Relaxed surfaces of BPSi2 (P-4m2)

Miller indices refer to the conventional cell with roughly a = 3.5 Å, c = 4.9 Å. A slab's termination, or an adsorbate's site, needn't be the most stable one. Unless it was free, the lattice is the bulk crystal's, which may come from another functional.

A (001) slab (6 B, 6 P and 12 Si atoms), relaxed in r2SCAN with the first 8 atoms held:
24
Lattice="3.49 0 0 0 6.98 0 0 0 27.2793" pbc="T T F"
Si 1.745 0 11.868
Si 1.745 3.49 11.868
B 0 0 12.908
B 0 3.49 12.908
Si 0 1.745 13.949
Si 0 5.235 13.949
P 1.745 1.745 15.412
P 1.745 5.235 15.412
Si 1.745 0.588 7.125
Si 1.745 2.901 7.126
B 0 3.514 7.84
B 0 6.955 7.839
Si 0 1.744 8.938
Si 0 5.235 8.874
P 1.745 1.745 10.432
P 1.745 5.235 10.355
Si 1.745 -0.001 16.821
Si 1.745 3.491 16.958
B 0 0.003 17.74
B 0 3.491 18.041
Si 0 1.633 18.955
Si 0 5.35 18.953
P 1.745 1.121 20.349
P 1.745 5.865 20.346

A (101) slab (5 B, 5 P and 10 Si atoms), relaxed in r2SCAN with the first 4 atoms held:
20
Lattice="3.49 0 0 0 6.1037 0 0 0 26.0095" pbc="T T F"
B 0 0.117 12.586
P 1.745 3.169 12.586
Si 1.745 0.971 13.181
Si 0 4.369 13.423
P 1.745 1.199 6.605
B 0 4.157 7.303
Si 1.745 5.175 7.397
Si 0 2.166 7.697
B 0 2.109 9.747
P 1.745 5.16 9.718
Si 1.745 2.951 10.313
Si 0 0.262 10.562
B 0 4.235 15.439
P 1.745 1.161 15.466
Si 1.745 5.051 16.055
Si 0 2.4 16.271
P 1.745 5.349 18.342
B 0 2.253 18.358
Si 1.745 3.136 18.567
Si 0 0.414 19.236

A (100) slab (4 B, 4 P and 8 Si atoms), relaxed in r2SCAN with the first 8 atoms held:
16
Lattice="3.49 0 0 0 5.0075 0 0 0 25.935" pbc="T T F"
B 0 0 10.35
Si 1.745 1.041 10.35
P 1.745 2.504 12.095
Si 0 3.967 12.095
B 0 0 13.84
Si 1.745 1.041 13.84
P 1.745 2.504 15.585
Si 0 3.967 15.585
Si 1.745 0.87 7.039
B 0 0.108 7.062
P 1.745 2.505 8.571
Si 0 3.942 8.63
B 0 0.041 17.312
Si 1.745 1.071 17.392
Si 0 3.553 18.559
P 1.745 2.414 19.305

A (110) slab (12 B, 12 P and 24 Si atoms), relaxed in r2SCAN with the first 16 atoms held:
48
Lattice="7.031 0 0 0.1017 7.0303 0 0 0 27.2929" pbc="T T F"
B 0 0 11.796
P 3.516 0 11.796
P 0.051 3.515 11.796
B 3.566 3.515 11.796
Si 5.424 0.148 13.03
Si 5.174 3.367 13.03
Si 1.959 3.664 13.03
Si 1.709 6.882 13.03
P 1.783 1.758 14.263
B 5.299 1.758 14.263
B 1.834 5.273 14.263
P 5.35 5.273 14.263
Si 6.906 1.609 15.497
Si 3.691 1.906 15.497
Si 3.441 5.124 15.497
Si 0.227 5.421 15.497
P 7.056 4.301 6.752
P 3.642 6.244 6.752
B 3.604 4.396 7.349
B 7.093 6.148 7.348
Si 5.301 3.517 8.051
Si 1.813 3.827 8.07
Si 1.853 6.718 8.07
Si 5.397 7.028 8.052
P 1.783 1.757 9.125
B 5.298 1.757 9.165
B 1.834 5.272 9.499
P 5.349 5.272 9.487
Si 6.917 1.592 10.465
Si 3.68 1.923 10.464
Si 3.439 5.124 10.649
Si 0.228 5.421 10.649
P 3.492 0.007 16.702
P 7.058 3.523 16.702
B 3.559 3.511 16.756
B 7.126 7.024 16.756
Si 5.373 0.093 17.957
Si 5.184 3.363 17.999
Si 1.908 3.612 17.957
Si 1.72 6.877 17.999
B 5.287 1.745 19.181
B 1.821 5.261 19.184
P 1.854 1.757 19.275
P 5.42 5.271 19.278
Si 6.905 0.985 19.975
Si 3.439 4.5 19.975
Si 3.76 2.239 20.446
Si 0.293 5.757 20.449
